Relaxed structures: Pm-3m LaAlO3(110) on Fm-3m CeO2(110)

1 cell of LaAlO3(110) on 1 of CeO2(110), with [001] along [1-10]; the film is strained by +1.6% and +1.6% in the plane and −0.6% along its normal. The learned potential PET-MAD placed the film on the substrate, for up to three pairs of terminations. DFT then relaxed up to 6 Å on each side of the interface, with the rest of the substrate held and the rest of the film rigid, and the same atoms of each slab alone.

The interface (7 Al, 10 Ce, 7 La and 41 O atoms), relaxed in r2SCAN+rVV10:
65
Lattice="3.8341 0 0 0 5.4222 0 0 0 50.4" pbc="T T F"
O 0 1.415 6.719
O 3.826 3.987 6.723
Ce 1.918 2.706 6.847
Ce 0.001 5.419 8.482
O 1.92 1.36 8.594
O 1.917 4.057 8.594
O 0.001 1.354 10.51
O 3.833 4.06 10.509
Ce 1.918 2.711 10.554
Ce 0 0 12.418
O 1.917 1.355 12.418
O 1.917 4.067 12.418
O 0 1.355 14.335
Ce 1.917 2.711 14.335
O 0 4.067 14.335
Ce 0 0 16.252
O 1.917 1.355 16.252
O 1.917 4.067 16.252
O 0 1.355 18.169
Ce 1.917 2.711 18.169
O 0 4.067 18.169
O 1.918 1.349 20.089
O 1.918 4.062 20.077
Ce 0.001 5.418 20.057
O 0.002 1.347 22.017
O 0.002 4.049 21.966
Ce 1.919 2.714 22.062
O 1.92 4.141 23.801
Ce 0.002 5.389 23.79
O 1.919 1.434 24.117
O 0.007 4.324 25.767
La 1.925 2.944 26.309
O 1.926 0.334 26.921
Al 0.01 0.196 27.06
O 0.01 1.932 27.666
O 0.012 4.544 28.432
Al 0.011 2.947 29.38
O 1.928 2.886 29.448
La 1.928 0.175 29.557
O 0.013 1.464 30.658
O 0.013 4.157 30.895
Al 0.014 0.194 32.114
O 1.931 0.194 32.114
La 1.931 2.905 32.114
O 0.014 1.55 33.441
O 0.014 4.261 33.441
La 1.931 0.194 34.768
Al 0.014 2.905 34.768
O 1.931 2.905 34.768
O 0.014 1.55 36.094
O 0.014 4.261 36.094
Al 0.014 0.194 37.421
O 1.931 0.194 37.421
La 1.931 2.905 37.421
O 0.015 4.173 38.657
O 0.015 1.482 38.817
La 1.929 0.234 40.058
Al 0.015 2.907 40.077
O 1.931 2.877 40.081
O 0.016 4.392 41.194
O 0.015 1.635 41.582
Al 0.015 0.038 42.647
O 1.93 0.296 42.777
La 1.931 3.002 42.781
O 0.013 3.959 43.721

The strained slab of Pm-3m LaAlO3(110) alone (7 Al, 7 La and 21 O atoms), relaxed in r2SCAN+rVV10:
35
Lattice="3.8341 0 0 0 5.4222 0 0 0 32" pbc="T T F"
O 0.002 3.946 7.046
O 1.919 0.276 7.994
La 1.919 2.962 7.966
Al 0.002 0.011 8.116
O 0.002 1.62 9.162
O 0.002 4.377 9.572
La 1.919 0.206 10.702
Al 0.002 2.885 10.683
O 1.919 2.852 10.67
O 0.002 1.452 11.937
O 0.002 4.145 12.106
Al 0.002 0.172 13.347
O 1.919 0.172 13.347
La 1.919 2.883 13.347
O 0.002 1.527 14.674
O 0.002 4.239 14.674
La 1.919 0.172 16.001
Al 0.002 2.883 16.001
O 1.919 2.883 16.001
O 0.002 1.527 17.328
O 0.002 4.239 17.328
Al 0.002 0.172 18.654
O 1.919 0.172 18.654
La 1.919 2.883 18.654
O 0.003 4.151 19.89
O 0.003 1.46 20.05
La 1.917 0.212 21.291
Al 0.003 2.885 21.31
O 1.919 2.855 21.314
O 0.004 4.369 22.427
O 0.003 1.613 22.816
Al 0.003 0.015 23.88
O 1.919 0.274 24.01
La 1.919 2.98 24.015
O 0.001 3.937 24.954
